Relaxed structures from a DFT study of CH2 on Se's site in free-standing monolayer 2H-WSe2

They can include metastable forms and reference structures, such as a clean host or a free molecule. Learned potentials proposed many of the starting structures, and made any amorphous part.

A slab (CH2Se71W36, charge -2), relaxed in r2SCAN+rVV10:
110
Lattice="19.7951 0 0 -9.8975 17.143 0 0 0 19" pbc="T T F"
Se 0.001 1.798 7.493
Se 0.002 7.726 7.519
Se 3.304 1.896 7.673
Se 13.208 1.913 7.75
Se 16.493 1.896 7.672
Se -1.595 4.793 7.72
Se 1.597 4.794 7.721
Se 4.923 4.77 7.735
Se 14.874 4.77 7.735
Se -3.274 7.634 7.742
Se 3.275 7.633 7.742
Se -6.586 13.314 7.741
Se -3.29 13.339 7.748
Se 3.292 13.339 7.748
Se 6.587 13.314 7.741
Se 9.898 13.305 7.73
Se -8.216 16.139 7.675
Se 8.218 16.139 7.675
Se -4.934 16.182 7.724
Se 4.935 16.182 7.723
Se 6.588 1.913 7.75
Se 9.898 1.912 7.761
Se 8.242 4.761 7.762
Se 11.554 4.761 7.762
Se 6.58 7.614 7.765
Se 9.898 7.61 7.766
Se 13.217 7.614 7.765
Se -4.944 10.476 7.751
Se -1.65 10.476 7.779
Se 1.65 10.477 7.778
Se 4.945 10.476 7.751
Se 8.243 10.46 7.759
Se 11.553 10.46 7.759
Se 0 13.344 7.751
Se -1.646 16.198 7.756
Se 1.647 16.198 7.756
H 0.001 3.669 9.226
W 0.001 0.006 9.284
W -1.543 2.727 9.295
W 1.545 2.728 9.295
W 6.587 0.003 9.407
W 9.898 0.009 9.422
W 13.209 0.003 9.407
W 4.901 2.857 9.388
W 8.238 2.857 9.422
W 11.558 2.857 9.422
W 14.895 2.857 9.387
W -3.265 5.71 9.385
W 3.267 5.71 9.386
W 6.575 5.701 9.417
W 9.898 5.708 9.428
W 13.221 5.701 9.417
W -0.001 6.055 9.367
W -1.526 8.508 9.404
W 1.53 8.511 9.405
W -4.928 8.587 9.419
W 4.929 8.586 9.419
W 8.242 8.56 9.426
W 11.554 8.56 9.426
W -6.593 11.423 9.418
W -3.32 11.448 9.421
W 3.32 11.447 9.421
W 6.594 11.423 9.418
W 9.898 11.42 9.414
W 0.001 11.455 9.42
W -4.946 14.291 9.405
W -1.646 14.293 9.42
W 1.647 14.294 9.42
W 4.948 14.291 9.404
W 8.25 14.276 9.381
W 11.546 14.276 9.382
W -6.606 17.141 9.355
W 6.607 17.141 9.354
C 0.001 1.765 10.417
Se 3.191 1.901 11.026
Se 16.605 1.901 11.025
Se -1.553 4.701 10.972
Se 1.554 4.702 10.972
Se -8.288 16.23 11.005
Se 8.289 16.23 11.004
Se 6.553 1.912 11.065
Se 9.898 1.911 11.085
Se 13.244 1.912 11.065
Se 4.891 4.753 11.062
Se 8.232 4.758 11.085
Se 11.565 4.758 11.085
Se 14.906 4.753 11.061
Se -3.258 7.603 11.068
Se 3.259 7.603 11.068
Se 6.571 7.609 11.079
Se 9.898 7.612 11.09
Se 13.225 7.608 11.079
Se -4.944 10.477 11.091
Se -1.648 10.46 11.054
Se 1.649 10.462 11.055
Se 4.945 10.477 11.091
Se 8.246 10.473 11.083
Se 11.55 10.473 11.083
Se -6.607 13.346 11.066
Se -3.304 13.349 11.084
Se 0.001 13.344 11.092
Se 3.305 13.349 11.084
Se 6.608 13.346 11.066
Se 9.898 13.343 11.058
Se -4.98 16.206 11.054
Se -1.66 16.203 11.079
Se 1.661 16.203 11.079
Se 4.982 16.206 11.054
Se 0.002 7.677 11.265
H -0.001 1.781 11.507

A slab (CH2Se71W36, charge -2, net moment 2 μB), relaxed in r2SCAN+rVV10:
110
Lattice="19.7951 0 0 -9.8975 17.143 0 0 0 19" pbc="T T F"
Se 0.002 1.813 7.499
Se 0.002 7.72 7.647
Se 3.307 1.892 7.673
Se 16.491 1.892 7.673
Se -1.629 4.785 7.706
Se 1.633 4.785 7.706
Se 4.938 4.761 7.743
Se 14.86 4.761 7.743
Se -3.289 7.631 7.744
Se 3.292 7.631 7.744
Se -6.587 13.315 7.742
Se 6.591 13.315 7.742
Se 9.899 13.307 7.732
Se -8.219 16.143 7.68
Se 8.223 16.143 7.68
Se -4.934 16.179 7.728
Se 4.937 16.179 7.727
Se 6.594 1.908 7.751
Se 9.899 1.91 7.763
Se 13.205 1.908 7.751
Se 8.246 4.759 7.767
Se 11.553 4.759 7.767
Se 6.592 7.614 7.764
Se 9.899 7.611 7.771
Se 13.207 7.614 7.764
Se -4.943 10.473 7.761
Se -1.652 10.499 7.762
Se 1.656 10.499 7.762
Se 4.946 10.473 7.761
Se 8.246 10.462 7.764
Se 11.552 10.462 7.764
Se -3.293 13.34 7.75
Se 0.002 13.348 7.758
Se 3.297 13.34 7.75
Se -1.644 16.197 7.757
Se 1.647 16.197 7.757
H 0.002 3.701 9.229
W 0.002 0.018 9.286
W -1.556 2.736 9.296
W 1.559 2.736 9.296
W 3.292 0.001 9.355
W 6.59 0.002 9.407
W 9.899 0.009 9.423
W 13.209 0.002 9.407
W 16.506 0.001 9.355
W 4.905 2.841 9.388
W 14.894 2.841 9.388
W 8.241 2.851 9.424
W 11.558 2.851 9.423
W -3.279 5.716 9.387
W 3.283 5.716 9.387
W 6.583 5.708 9.419
W 9.899 5.708 9.43
W 13.215 5.708 9.419
W 0.002 5.922 9.364
W -4.933 8.566 9.421
W -1.616 8.573 9.406
W 1.62 8.573 9.406
W 4.937 8.567 9.421
W 8.242 8.56 9.429
W 11.556 8.56 9.429
W -6.593 11.427 9.42
W -3.304 11.448 9.421
W 0.002 11.449 9.42
W 3.307 11.448 9.421
W 6.597 11.427 9.42
W 9.899 11.426 9.416
W -4.949 14.285 9.405
W -1.652 14.292 9.42
W 1.656 14.292 9.42
W 4.952 14.285 9.405
W 8.253 14.276 9.383
W 11.545 14.276 9.383
C 0.002 1.783 10.411
Se 3.195 1.897 11.025
Se 16.603 1.896 11.025
Se -1.584 4.692 10.988
Se 1.588 4.692 10.988
Se -8.289 16.233 11.002
Se 8.293 16.234 11.002
Se 6.558 1.907 11.066
Se 9.899 1.908 11.086
Se 13.241 1.907 11.066
Se 4.905 4.743 11.057
Se 14.893 4.743 11.057
Se 8.235 4.756 11.084
Se 11.564 4.756 11.084
Se -3.271 7.601 11.068
Se 3.275 7.601 11.068
Se 6.582 7.609 11.085
Se 9.899 7.612 11.09
Se 13.216 7.608 11.085
Se 0.002 7.673 11.136
Se -4.943 10.474 11.083
Se -1.65 10.484 11.072
Se 1.654 10.484 11.072
Se 4.946 10.474 11.083
Se 8.249 10.475 11.082
Se 11.55 10.475 11.082
Se -6.608 13.347 11.067
Se -3.307 13.349 11.083
Se 0.002 13.347 11.085
Se 3.31 13.349 11.083
Se 6.612 13.348 11.067
Se 9.899 13.346 11.059
Se -4.98 16.203 11.051
Se -1.658 16.201 11.079
Se 1.662 16.202 11.079
Se 4.983 16.203 11.051
H 0.001 1.798 11.501

A slab (CH2Se71W36, charge -2), relaxed in HSE06:
110
Lattice="19.7233 0 0 -9.8616 17.0809 0 0 0 19" pbc="T T F"
Se 0.001 1.992 7.451
Se 3.27 1.886 7.624
Se 16.455 1.886 7.624
Se 4.923 4.739 7.646
Se 14.802 4.739 7.646
Se -1.645 4.792 7.6
Se 1.646 4.792 7.601
Se -3.287 7.61 7.636
Se 0.001 7.635 7.621
Se 3.288 7.611 7.636
Se -1.645 10.461 7.648
Se 1.646 10.461 7.648
Se 9.862 13.224 7.645
Se -6.558 13.272 7.622
Se 6.56 13.272 7.621
Se 6.557 1.894 7.662
Se 9.862 1.894 7.665
Se 13.167 1.894 7.662
Se 8.215 4.732 7.663
Se 11.509 4.732 7.663
Se 6.569 7.581 7.656
Se 9.862 7.577 7.659
Se 13.155 7.581 7.656
Se -4.932 10.442 7.658
Se 4.934 10.442 7.658
Se 8.21 10.414 7.659
Se 11.514 10.414 7.659
Se -3.293 13.298 7.663
Se 0.001 13.301 7.655
Se 3.295 13.298 7.663
Se -8.3 16.103 7.71
Se -4.958 16.134 7.65
Se -1.65 16.138 7.662
Se 1.651 16.138 7.662
Se 4.959 16.134 7.65
Se 8.302 16.103 7.71
W -1.554 2.873 9.237
W 1.555 2.873 9.237
W 9.862 0.002 9.324
W 0.001 0.311 9.299
W 4.892 2.842 9.303
W 8.209 2.836 9.323
W 11.515 2.836 9.323
W 14.833 2.843 9.303
W -3.275 5.712 9.289
W 0.001 5.735 9.264
W 3.277 5.713 9.289
W 6.564 5.683 9.314
W 9.862 5.684 9.322
W 13.161 5.683 9.314
W -4.921 8.537 9.311
W 4.922 8.537 9.311
W 8.215 8.518 9.318
W 11.51 8.518 9.318
W -1.642 8.556 9.298
W 1.643 8.556 9.298
W -6.568 11.401 9.316
W -3.287 11.394 9.314
W 0.001 11.403 9.312
W 3.288 11.394 9.314
W 6.569 11.401 9.316
W 9.862 11.353 9.317
W 8.211 14.106 9.312
W 11.513 14.106 9.312
W -4.953 14.236 9.316
W -1.643 14.242 9.32
W 1.644 14.242 9.32
W 4.954 14.236 9.316
W -6.602 17.077 9.3
W -3.306 17.078 9.318
W 3.308 17.078 9.317
W 6.603 17.078 9.299
C 0 2.177 10.51
H 0.001 1.045 10.931
Se 3.186 1.913 10.936
Se 16.539 1.913 10.936
Se -1.616 4.743 10.924
Se 1.617 4.743 10.924
Se -8.294 16.113 10.897
Se 8.296 16.113 10.897
Se 6.536 1.897 10.971
Se 9.862 1.895 10.983
Se 13.188 1.897 10.971
Se 4.9 4.739 10.96
Se 8.208 4.736 10.977
Se 11.517 4.736 10.977
Se 14.825 4.739 10.96
Se -3.273 7.593 10.964
Se 0.001 7.601 10.952
Se 3.275 7.593 10.964
Se 6.561 7.579 10.973
Se 9.862 7.58 10.98
Se 13.163 7.579 10.973
Se -4.929 10.436 10.97
Se -1.642 10.445 10.969
Se 1.643 10.445 10.969
Se 4.931 10.436 10.97
Se 8.209 10.416 10.975
Se 11.515 10.416 10.975
Se 9.862 13.228 10.984
Se -6.561 13.273 11.009
Se -3.296 13.294 10.972
Se 0.001 13.293 10.98
Se 3.297 13.294 10.971
Se 6.562 13.273 11.008
Se -4.972 16.143 10.973
Se -1.655 16.137 10.98
Se 1.657 16.137 10.98
Se 4.973 16.143 10.973
H -0.001 2.53 11.549

A slab (CH2Se71W36), relaxed in HSE06:
110
Lattice="19.7233 0 0 -9.8616 17.0809 0 0 0 19" pbc="T T F"
Se 0 1.894 7.514
Se 3.291 1.897 7.615
Se 6.573 1.904 7.645
Se 13.151 1.904 7.646
Se 16.433 1.897 7.616
Se 4.935 4.747 7.635
Se 14.789 4.747 7.637
Se -1.645 4.751 7.607
Se 1.645 4.751 7.607
Se -3.289 7.595 7.638
Se 0 7.603 7.625
Se 3.289 7.595 7.637
Se 6.576 7.596 7.648
Se 13.148 7.595 7.649
Se -4.932 10.443 7.648
Se -1.645 10.445 7.643
Se 1.645 10.445 7.643
Se 4.933 10.443 7.647
Se -6.577 13.292 7.647
Se -3.287 13.29 7.647
Se 0 13.291 7.646
Se 3.287 13.29 7.647
Se 6.577 13.292 7.648
Se 9.862 13.292 7.643
Se -8.226 16.141 7.636
Se -4.924 16.133 7.634
Se -1.642 16.138 7.647
Se 1.642 16.138 7.648
Se 4.924 16.133 7.635
Se 8.226 16.141 7.636
Se 9.862 1.904 7.651
Se 8.22 4.748 7.65
Se 11.504 4.748 7.651
Se 9.862 7.595 7.652
Se 8.22 10.443 7.651
Se 11.504 10.443 7.651
W -1.59 2.817 9.24
W 1.59 2.817 9.24
W 3.289 0.01 9.284
W 6.571 0.005 9.304
W 9.862 0.006 9.31
W 13.153 0.005 9.305
W 16.435 0.01 9.285
W 0 0.084 9.274
W 4.914 2.851 9.295
W 8.214 2.85 9.311
W 11.509 2.85 9.312
W 14.81 2.851 9.296
W -3.283 5.686 9.288
W 0 5.694 9.27
W 3.283 5.686 9.287
W 6.571 5.695 9.306
W 9.862 5.697 9.313
W 13.153 5.695 9.307
W -4.928 8.542 9.306
W -1.641 8.54 9.297
W 1.641 8.54 9.296
W 4.928 8.542 9.306
W 8.218 8.545 9.312
W 11.506 8.545 9.313
W -6.575 11.394 9.31
W -3.288 11.391 9.307
W 0 11.391 9.305
W 3.288 11.391 9.307
W 6.575 11.394 9.31
W 9.862 11.398 9.312
W -8.225 14.247 9.304
W -4.932 14.244 9.305
W -1.644 14.24 9.308
W 1.644 14.239 9.308
W 4.932 14.244 9.305
W 8.225 14.247 9.304
C 0 2.049 10.459
H 0 0.964 10.908
Se 3.225 1.909 10.938
Se 16.499 1.909 10.939
Se -1.621 4.705 10.924
Se 1.622 4.704 10.923
Se -8.22 16.165 10.94
Se 8.221 16.165 10.941
Se 6.555 1.905 10.964
Se 9.862 1.903 10.972
Se 13.168 1.904 10.965
Se 4.916 4.743 10.959
Se 8.213 4.748 10.972
Se 11.51 4.748 10.972
Se 14.807 4.743 10.96
Se -3.278 7.58 10.958
Se 0 7.576 10.95
Se 3.278 7.579 10.957
Se 6.569 7.593 10.969
Se 9.862 7.596 10.974
Se 13.154 7.593 10.97
Se -4.929 10.44 10.969
Se -1.642 10.435 10.964
Se 1.643 10.435 10.964
Se 4.929 10.44 10.969
Se 8.218 10.445 10.972
Se 11.506 10.446 10.972
Se -6.577 13.298 10.966
Se -3.289 13.291 10.967
Se 0 13.288 10.969
Se 3.289 13.291 10.968
Se 6.578 13.298 10.966
Se 9.862 13.301 10.972
Se -4.939 16.145 10.961
Se -1.647 16.139 10.968
Se 1.647 16.139 10.969
Se 4.939 16.145 10.962
H 0 2.424 11.486

A slab (CH2Se71W36, charge -1, net moment 1 μB), relaxed in HSE06:
110
Lattice="19.7233 0 0 -9.8616 17.0809 0 0 0 19" pbc="T T F"
Se -0.051 1.868 7.479
Se 6.586 1.898 7.637
Se 13.141 1.895 7.639
Se 16.411 1.888 7.605
Se -1.632 4.744 7.621
Se 14.798 4.746 7.641
Se 4.963 4.763 7.644
Se 0.009 7.583 7.644
Se 3.293 7.601 7.637
Se 3.279 13.279 7.647
Se 6.568 13.28 7.638
Se 9.866 13.289 7.641
Se -8.213 16.142 7.621
Se -4.934 16.144 7.644
Se 1.634 16.128 7.647
Se 4.91 16.12 7.625
Se 8.197 16.115 7.605
Se 3.273 1.948 7.677
Se 9.862 1.9 7.653
Se 1.68 4.707 7.677
Se 8.234 4.749 7.658
Se 11.514 4.747 7.654
Se -3.279 7.585 7.655
Se 6.587 7.603 7.657
Se 9.872 7.597 7.657
Se 13.158 7.596 7.658
Se -4.927 10.44 7.659
Se -1.643 10.435 7.655
Se 1.643 10.433 7.656
Se 4.933 10.438 7.653
Se 8.225 10.444 7.654
Se 11.514 10.444 7.658
Se -6.575 13.295 7.655
Se -3.289 13.287 7.655
Se -0.005 13.282 7.652
Se -1.648 16.133 7.656
W -0.031 0.058 9.239
W -1.609 2.791 9.239
W 3.279 0.009 9.292
W 6.568 0.01 9.312
W 9.862 0.001 9.312
W 1.452 2.736 9.286
W 8.218 2.841 9.315
W 11.512 2.845 9.31
W 14.793 2.841 9.29
W 4.993 2.886 9.31
W -3.27 5.671 9.3
W 0.004 5.681 9.292
W 3.352 5.727 9.31
W 6.592 5.704 9.316
W 9.876 5.699 9.317
W 13.161 5.693 9.312
W -4.92 8.539 9.318
W -1.633 8.532 9.311
W 1.65 8.529 9.312
W 4.926 8.543 9.315
W 11.514 8.545 9.319
W 8.23 8.55 9.317
W -6.57 11.397 9.318
W -3.286 11.388 9.317
W -0.001 11.387 9.315
W 3.288 11.387 9.312
W 6.576 11.394 9.31
W 9.867 11.398 9.311
W -4.933 14.247 9.311
W -1.644 14.233 9.315
W 1.639 14.231 9.31
W 4.927 14.234 9.299
W 8.214 14.237 9.29
W -8.229 14.26 9.3
W 3.285 17.077 9.299
W 6.56 17.072 9.269
C -0.194 1.786 10.495
Se 3.262 1.931 10.918
Se 16.466 1.89 10.925
H 0.757 2.335 10.932
Se -1.611 4.67 10.938
Se 1.66 4.705 10.919
Se -8.266 16.197 10.938
Se 8.226 16.162 10.925
Se 6.582 1.896 10.988
Se 9.868 1.899 10.972
Se 13.162 1.893 10.962
Se 8.234 4.747 10.975
Se 11.52 4.742 10.973
Se 14.811 4.73 10.961
Se 4.957 4.76 10.981
Se -3.271 7.568 10.968
Se 0.007 7.565 10.967
Se 3.29 7.598 10.988
Se 6.584 7.604 10.975
Se 9.871 7.597 10.979
Se 13.16 7.589 10.976
Se -4.927 10.44 10.978
Se -1.64 10.43 10.974
Se 1.645 10.432 10.97
Se 4.935 10.443 10.972
Se 11.509 10.449 10.976
Se 8.223 10.452 10.973
Se -6.587 13.311 10.968
Se -3.292 13.292 10.974
Se -0.001 13.285 10.975
Se 3.289 13.287 10.968
Se 6.577 13.299 10.962
Se 9.858 13.308 10.961
Se -1.648 16.136 10.97
Se 1.646 16.132 10.968
Se 4.937 16.135 10.953
Se -4.95 16.151 10.967
H -0.524 1.595 11.521

A slab (CH2Se71W36), relaxed in rev-vdW-DF2:
110
Lattice="19.8263 0 0 -9.9132 17.1701 0 0 0 19" pbc="T T F"
Se 0.005 1.911 7.495
Se 3.295 1.914 7.623
Se 6.605 1.909 7.633
Se 9.912 1.909 7.632
Se 13.216 1.909 7.622
Se 16.518 1.908 7.591
Se -1.65 4.775 7.6
Se 1.653 4.758 7.623
Se 4.955 4.768 7.629
Se 8.26 4.77 7.636
Se 11.565 4.771 7.634
Se 14.87 4.774 7.621
Se -3.306 7.629 7.63
Se -0.001 7.637 7.619
Se 3.303 7.627 7.632
Se 6.609 7.63 7.636
Se 9.914 7.632 7.637
Se 13.218 7.633 7.636
Se -4.958 10.492 7.637
Se -1.655 10.493 7.632
Se 1.652 10.492 7.631
Se 4.957 10.491 7.632
Se 8.262 10.492 7.634
Se 11.567 10.493 7.636
Se -6.611 13.355 7.631
Se -3.306 13.352 7.632
Se -0.002 13.353 7.631
Se 3.302 13.352 7.627
Se 6.61 13.353 7.622
Se 9.917 13.353 7.622
Se -8.255 16.216 7.6
Se -4.952 16.213 7.62
Se -1.653 16.216 7.632
Se 1.649 16.216 7.627
Se 4.95 16.212 7.609
Se 8.259 16.213 7.591
W 0.003 0.063 9.244
W -1.596 2.832 9.244
W 6.603 -0.001 9.31
W 9.913 0.001 9.312
W 13.222 0 9.301
W 16.525 0.002 9.273
W 1.579 2.819 9.28
W 4.947 2.864 9.31
W 8.258 2.861 9.315
W 11.569 2.86 9.311
W 14.882 2.862 9.292
W -3.294 5.709 9.301
W -0.006 5.721 9.289
W 3.301 5.713 9.309
W 6.604 5.721 9.316
W 9.914 5.723 9.317
W 13.222 5.722 9.312
W -4.954 8.582 9.317
W -1.651 8.581 9.309
W 1.648 8.581 9.31
W 4.955 8.583 9.314
W 8.261 8.586 9.317
W 11.566 8.586 9.318
W -3.306 11.446 9.315
W -0.001 11.446 9.313
W 3.305 11.446 9.311
W -6.61 11.451 9.317
W 6.61 11.451 9.311
W 9.914 11.452 9.312
W -8.268 14.325 9.301
W -4.96 14.311 9.309
W -1.654 14.308 9.313
W 1.652 14.308 9.309
W 4.959 14.313 9.301
W 8.268 14.318 9.292
W -6.614 17.166 9.289
C -0.129 1.833 10.472
Se 16.571 1.911 10.946
H 0.815 2.379 10.93
Se 8.288 16.257 10.946
Se 3.278 1.896 10.966
Se 6.6 1.906 10.991
Se 9.916 1.908 10.993
Se 13.236 1.907 10.981
Se -1.626 4.709 10.963
Se 1.629 4.753 10.965
Se 4.947 4.764 10.996
Se 8.259 4.768 10.997
Se 11.571 4.766 10.994
Se 14.883 4.759 10.983
Se -3.296 7.613 10.989
Se -0.003 7.618 10.986
Se 3.298 7.625 10.991
Se 6.606 7.631 10.996
Se 9.914 7.631 10.999
Se 13.221 7.627 10.997
Se -4.957 10.492 10.997
Se -1.652 10.488 10.993
Se 1.652 10.49 10.992
Se 4.958 10.496 10.993
Se 8.261 10.499 10.994
Se 11.564 10.498 10.997
Se -6.62 13.371 10.99
Se -3.309 13.357 10.993
Se 0.001 13.355 10.993
Se 3.31 13.359 10.988
Se 6.618 13.371 10.982
Se 9.911 13.371 10.983
Se -4.97 16.22 10.986
Se -1.655 16.217 10.992
Se 1.659 16.219 10.988
Se 4.973 16.226 10.974
Se -8.3 16.269 10.963
H -0.468 1.637 11.505

A slab (CH2Se71W36, charge -1, net moment 1 μB), relaxed in rev-vdW-DF2:
110
Lattice="19.8263 0 0 -9.9132 17.1701 0 0 0 19" pbc="T T F"
Se 0 1.939 7.47
Se 3.304 1.901 7.602
Se 6.603 1.909 7.637
Se 9.913 1.908 7.642
Se 13.224 1.909 7.637
Se 16.522 1.901 7.603
Se -1.653 4.783 7.593
Se 1.653 4.783 7.593
Se 4.955 4.768 7.628
Se 8.262 4.765 7.644
Se 11.565 4.765 7.644
Se 14.871 4.768 7.628
Se -3.306 7.638 7.621
Se 0 7.648 7.61
Se 3.306 7.638 7.621
Se 6.608 7.629 7.639
Se 9.913 7.629 7.639
Se 13.219 7.629 7.639
Se -4.961 10.496 7.64
Se -1.653 10.501 7.634
Se 1.653 10.501 7.634
Se 4.961 10.496 7.64
Se 8.261 10.487 7.64
Se 11.565 10.487 7.64
Se 9.913 13.34 7.629
Se -6.604 13.355 7.622
Se -3.306 13.359 7.639
Se 0 13.362 7.634
Se 3.306 13.359 7.639
Se 6.604 13.355 7.622
Se -8.293 16.212 7.648
Se -4.959 16.216 7.626
Se -1.652 16.219 7.639
Se 1.652 16.219 7.639
Se 4.959 16.216 7.627
Se 8.293 16.212 7.648
W -1.586 2.839 9.244
W 1.586 2.839 9.244
W 3.299 0.007 9.294
W 6.602 0.003 9.315
W 9.913 0.005 9.322
W 13.224 0.003 9.315
W 16.528 0.007 9.294
W 0 0.169 9.287
W 4.932 2.858 9.305
W 8.256 2.854 9.322
W 11.571 2.854 9.323
W 14.894 2.858 9.305
W -3.294 5.727 9.295
W 0 5.733 9.274
W 3.294 5.727 9.295
W 6.603 5.72 9.316
W 9.913 5.728 9.323
W 13.223 5.72 9.316
W -4.95 8.581 9.314
W -1.651 8.582 9.304
W 1.651 8.582 9.304
W 4.95 8.581 9.314
W 8.261 8.579 9.321
W 11.565 8.579 9.321
W 9.913 11.444 9.319
W -6.612 11.461 9.318
W -3.305 11.451 9.316
W 0 11.458 9.314
W 3.305 11.451 9.316
W 6.612 11.461 9.318
W -4.965 14.313 9.315
W -1.65 14.31 9.318
W 1.65 14.31 9.318
W 4.965 14.313 9.315
W 8.261 14.268 9.313
W 11.566 14.268 9.313
C 0 2.097 10.496
H 0 0.996 10.944
Se -1.628 4.734 10.948
Se 1.628 4.734 10.948
Se 3.229 1.917 10.964
Se 6.583 1.91 10.994
Se 9.913 1.907 11.003
Se 13.244 1.91 10.994
Se 16.598 1.917 10.964
Se 4.935 4.765 10.983
Se 8.255 4.766 10.998
Se 11.572 4.766 10.999
Se 14.892 4.765 10.983
Se -3.294 7.622 10.989
Se 0 7.619 10.978
Se 3.294 7.622 10.989
Se 6.601 7.627 10.996
Se 9.913 7.631 11.005
Se 13.226 7.627 10.996
Se -4.958 10.493 10.993
Se -1.651 10.489 10.989
Se 1.651 10.489 10.989
Se 4.958 10.493 10.993
Se 8.26 10.489 10.999
Se 11.567 10.489 10.999
Se 9.913 13.347 11.002
Se -6.605 13.36 11.009
Se -3.309 13.359 10.995
Se 0 13.358 11.001
Se 3.309 13.359 10.995
Se 6.604 13.36 11.009
Se -8.284 16.231 10.952
Se -4.975 16.227 10.989
Se -1.658 16.219 10.998
Se 1.657 16.219 10.998
Se 4.975 16.227 10.989
Se 8.285 16.231 10.952
H 0 2.492 11.53

A slab (CH2Se71W36, charge -2), relaxed in rev-vdW-DF2:
110
Lattice="19.8263 0 0 -9.9132 17.1701 0 0 0 19" pbc="T T F"
Se -0.055 1.876 7.441
Se 6.617 1.898 7.604
Se 9.903 1.913 7.644
Se 13.205 1.902 7.614
Se 16.5 1.894 7.587
Se -1.638 4.769 7.602
Se 4.988 4.788 7.629
Se 8.274 4.777 7.638
Se 11.571 4.768 7.64
Se 14.877 4.763 7.63
Se -3.296 7.619 7.639
Se 0.006 7.618 7.629
Se 3.3 7.643 7.604
Se 6.622 7.638 7.638
Se 9.916 7.633 7.636
Se 13.225 7.635 7.648
Se -4.955 10.494 7.644
Se -1.654 10.489 7.641
Se 1.647 10.483 7.642
Se 4.956 10.481 7.644
Se 8.263 10.499 7.64
Se 11.572 10.498 7.647
Se -0.011 13.348 7.632
Se 3.293 13.347 7.635
Se 6.598 13.347 7.614
Se -6.614 13.368 7.639
Se -3.308 13.354 7.64
Se 9.911 13.364 7.629
Se -8.254 16.229 7.602
Se -4.965 16.228 7.628
Se -1.664 16.217 7.642
Se 1.64 16.21 7.635
Se 4.933 16.203 7.605
Se 8.238 16.204 7.587
Se 3.29 1.971 7.674
Se 1.699 4.726 7.674
W -0.038 0.076 9.242
W -1.605 2.792 9.242
W 3.297 0.014 9.297
W 6.596 0.014 9.317
W 13.217 0.001 9.301
W 1.434 2.736 9.294
W 14.863 2.839 9.292
W 5.043 2.899 9.315
W 8.233 2.856 9.318
W 11.576 2.854 9.313
W -3.282 5.696 9.305
W 0.008 5.71 9.298
W 6.623 5.731 9.32
W 9.924 5.731 9.321
W 13.227 5.718 9.316
W 3.379 5.779 9.315
W -4.94 8.585 9.323
W -1.647 8.574 9.317
W 1.658 8.567 9.317
W 4.938 8.563 9.318
W 8.273 8.591 9.32
W 11.559 8.581 9.323
W -3.309 11.444 9.323
W -0.005 11.447 9.32
W 3.298 11.441 9.316
W -6.601 11.461 9.323
W 6.608 11.46 9.313
W 9.913 11.458 9.315
W -8.273 14.341 9.304
W -4.964 14.318 9.317
W -1.654 14.304 9.319
W 1.635 14.298 9.314
W 4.957 14.308 9.301
W 8.239 14.314 9.292
W -0.008 17.167 9.316
W 6.587 17.158 9.27
C -0.206 1.789 10.52
Se 16.555 1.895 10.947
Se 3.282 1.954 10.935
Se 1.682 4.727 10.936
Se 8.267 16.251 10.947
Se 6.614 1.897 11.03
Se 9.908 1.912 10.988
Se 13.226 1.899 10.991
H 0.76 2.347 10.956
Se -1.616 4.686 10.962
Se 14.889 4.746 10.98
Se 4.984 4.785 11.007
Se 8.273 4.775 11.002
Se 11.577 4.762 10.994
Se -3.288 7.601 10.994
Se 0.005 7.6 10.993
Se 3.298 7.641 11.03
Se 6.619 7.639 11.002
Se 9.914 7.632 11.008
Se 13.227 7.627 10.995
Se -4.955 10.494 11.004
Se -1.651 10.485 11.001
Se 1.649 10.482 10.994
Se 4.958 10.487 10.988
Se 8.261 10.507 10.993
Se 11.567 10.503 10.995
Se -6.627 13.384 10.994
Se -3.311 13.359 11
Se -0.006 13.351 11.003
Se 3.304 13.356 10.987
Se 6.606 13.367 10.991
Se 9.902 13.383 10.979
Se -4.981 16.236 10.992
Se -1.663 16.219 10.993
Se 1.653 16.215 10.986
Se 4.96 16.218 10.976
Se -8.314 16.289 10.961
H -0.543 1.594 11.559
